Relaxed surfaces of GaScO3 (C2/m)

Miller indices refer to the conventional cell with roughly a = 12.7 Å, b = 3.2 Å, c = 5.9 Å, beta = 102.7°. A slab's termination, or an adsorbate's site, needn't be the most stable one. Unless it was free, the lattice is the bulk crystal's, which may come from another functional.

A (100) slab with NH3 added as an adsorbate (Ga8H3NO24Sc8), relaxed in r2SCAN with the first 26 atoms held:
44
Lattice="-6.3328 0 0 -3.1664 -5.949 0 0 0 25.4583" pbc="T T F"
O -6.333 -5.544 6.296
O -3.166 -5.544 6.296
O -6.333 -2.869 6.323
O -3.166 -2.869 6.323
Sc -7.916 -4.211 6.559
Sc -4.75 -4.211 6.559
Ga -6.333 -1.226 7.152
Ga -3.166 -1.226 7.152
O -4.75 -1.21 8.173
O -1.583 -1.21 8.173
O -7.916 -4.237 8.58
O -4.75 -4.237 8.58
Ga -6.333 -4.194 9.563
Ga -3.166 -4.194 9.563
Sc -4.75 -1.272 10.253
Sc -1.583 -1.272 10.253
O -6.333 -2.565 10.372
O -3.166 -2.565 10.372
O -6.333 -5.77 10.517
O -3.166 -5.77 10.517
O -4.75 -1.064 12.442
O -1.583 -1.064 12.442
O -7.916 -4.269 12.586
O -4.75 -4.269 12.586
Sc -6.333 -5.561 12.705
Sc -3.166 -5.561 12.705
Ga -4.771 -2.64 13.4
Ga -1.562 -2.64 13.4
O -6.333 -2.599 14.414
O -3.167 -2.596 14.357
O -6.333 -5.624 14.788
O -3.167 -5.626 14.786
Ga -7.917 -5.608 15.799
Ga -4.749 -5.607 15.799
Sc -3.166 -2.619 16.351
Sc -6.335 -2.621 16.509
O -7.941 -3.979 16.657
O -4.725 -3.978 16.658
O -4.731 -1.277 16.684
O -1.602 -1.276 16.684
N -6.334 -2.743 18.876
H -7.158 -3.253 19.168
H -5.518 -3.271 19.158
H -6.32 -1.84 19.332
